Computed properties of MgAt2 (P-3m1)

This crystal was built from CaAt2 (P-3m1; itself a constructed crystal) by replacing Ca by Mg.

How was it computed?
Structure relaxed by HSE06+D3 in the program VASP. Also run on that structure: mBJ+SOC (VASP) and MVS (VASP). Relaxed separately: r2SCAN+D3(BJ) (VASP).

Computing times, on virtual CPUs of a shared Intel Xeon server
Method | k-points | One run
HSE06+D3 (VASP) | 4×4×2 | 2.3 min on 1 CPU
r2SCAN+D3(BJ) (VASP) | 8×8×4 | 54 s on 1 CPU
MVS (VASP) | 8×8×4 | 43 s on 1 CPU
mBJ+SOC (VASP) | 8×8×4 | 5.8 min on 1 CPU
DD-RSH-CAM (VASP) | 4×4×2 | 71 s on 1 CPU
HSE06+BSE (VASP) | 8×8×5 | 15 min on 16 CPUs
One run is the wall time to compute the 3-atom cell from scratch, at fixed geometry with those k-points, plus any analysis of its bands, orbitals and charges, which differs between methods. One run of DD-RSH-CAM (VASP) leaves out the run for its permittivity. Semilocal runs correct the energies, forces and stresses of HSE06+D3 (VASP) for a coarse k-mesh, and a single run's time leaves them out. The time of a method with +BSE in its name includes its semilocal bands and screening, but not the run whose gap it borrows.

Spin-orbit coupling splits the 6p bands of At by 2 eV or more, so the gaps, masses and densities of states of a method without it are rough. HSE06+D3 (VASP): In tests on layered crystals, this functional mostly had a layer's own lattice within 1%, but put the layers 2 to 3% too far apart. MVS is the meta-GGA “made very simple”, a forerunner of SCAN. The HSE06+D3 k-mesh is coarse, which can put its gap about 0.05 eV off.

Where are the atoms?
The crystal is trigonal (P-3m1). Its primitive cell in extended XYZ format, in Å:
3
Lattice="-2.1337 3.6957 0 -2.1337 -3.6957 0 0 0 7.2451" pbc="T T T"
Mg 0 0 0
At -2.134 -1.232 1.736
At -2.134 1.232 5.509

Mg has 6 At at 3.01 Å.

What does the calculation predict?
Band gap (eV): HSE06+D3 gives 3.24, r2SCAN+D3(BJ) gives 3.02, mBJ+SOC gives 2.55, MVS gives 4.14
Formation energy (eV/atom): r2SCAN+D3(BJ) gives −1.227
Volume per atom (Å³): HSE06+D3 gives 38.09, r2SCAN+D3(BJ) gives 37.44
Bulk modulus (GPa): HSE06+D3 gives 13, r2SCAN+D3(BJ) gives 17
Harmonic-mean electron mass (m_e): r2SCAN+D3(BJ) gives 0.166, MVS gives 0.463
Harmonic-mean hole mass (m_e): r2SCAN+D3(BJ) gives 0.53, MVS gives 0.71

In HSE06+D3 the gap is direct; the valence edge is mainly At p; the conduction edge is mainly At s and Mg s. Excitons were added by the Bethe-Salpeter equation (HSE06+BSE, in VASP), on r2SCAN bands moved rigidly to the gap of HSE06+D3. The equation's k-mesh and limited bands can put its refractive index 5% off, or 10% near the absorption edge. HSE06's gap is often 1 to 3 eV too narrow in a wide-gap crystal, and about 1 eV in a thin film, which puts the excitons too low by as much, and an index up to 15% too high. In HSE06+BSE, the mean refractive index at 589 nm is 2.57.

What is known of its stability?
At 0 K, rev-vdW-DF2 in the program VASP finds no imaginary vibration at the zone centre.